Relaxed point defects in Dy2O3 (C2/m)

Each is one defect in a periodic cell, named by the atoms that it adds and removes. Nearby atoms may have rearranged, and its site needn't be the most stable one. Unless it was free, the lattice is the bulk crystal's, which may come from another functional.

One interstitial Se atom (Dy30O45Se), relaxed in r2SCAN with the lattice free:
76
Lattice="-1.5788 -0.0186 8.4515 7.1181 8.7196 -0.0451 -3.1622 17.4055 16.8638" pbc="T T T"
Dy 2.495 3.477 1.128
O 5.281 8.773 2.379
O 3.24 6.85 3.196
Dy 1.181 3.433 4.077
Dy 3.669 8.748 4.138
Se 6.304 8.714 4.171
O 1.94 5.182 5.245
O 1.716 8.735 5.281
O -0.547 3.431 5.57
O 4.082 10.444 6.028
O 4.054 7.069 6.055
Dy -0.844 1.708 6.87
Dy -0.893 5.141 6.947
Dy 2.899 12.172 7.172
Dy 2.953 8.714 7.307
O 0.927 5.2 8.168
O 0.895 8.725 8.185
O 5.515 8.704 8.396
O 5.518 15.685 8.391
O -1.533 3.392 8.455
O 3.032 13.902 8.548
O 2.932 6.946 8.697
O 2.953 10.517 8.676
Dy 0.83 6.933 9.564
Dy 0.895 10.477 9.587
Dy 4.846 10.426 9.895
Dy 4.77 17.446 9.951
Dy 4.635 13.881 10.053
O -0.34 5.133 10.802
O -0.206 8.747 10.85
O -0.288 12.388 10.877
O 4.596 19.258 11.222
O 4.648 12.065 11.307
O 4.652 15.705 11.288
O 2.467 13.861 11.364
O 1.651 10.665 11.708
Dy -0.605 10.549 12.525
Dy -0.644 13.993 12.53
Dy -0.546 6.849 12.554
Dy 2.972 12.12 12.72
Dy 2.933 15.564 12.725
Dy 2.874 19.264 12.696
O 0.677 15.448 13.542
O -0.139 12.252 13.886
O -2.319 14.048 13.943
O -2.268 6.855 14.028
O -2.324 10.408 13.962
O 2.616 13.725 14.373
O 2.534 17.366 14.4
O 2.668 20.98 14.448
Dy -2.307 12.232 15.198
Dy -2.442 8.667 15.299
Dy -2.518 15.687 15.355
Dy 1.433 15.636 15.663
Dy 1.499 19.18 15.686
O -0.625 15.596 16.574
O -0.604 19.167 16.553
O -0.704 12.211 16.702
O 3.928 19.148 16.814
O 3.861 22.721 16.796
O 1.433 17.388 17.065
O 1.401 20.913 17.082
Dy -0.625 17.399 17.943
Dy -0.571 13.941 18.078
Dy 3.221 20.972 18.303
Dy 3.172 24.405 18.381
O -1.754 15.669 19.223
O -1.726 19.044 19.195
O 2.875 22.682 19.68
O 0.612 17.378 19.969
O 0.388 20.931 20.005
Dy -1.34 17.365 21.113
Dy 1.148 22.68 21.173
O -0.912 19.263 22.054
O -2.953 17.34 22.871
Dy -0.167 22.636 24.122
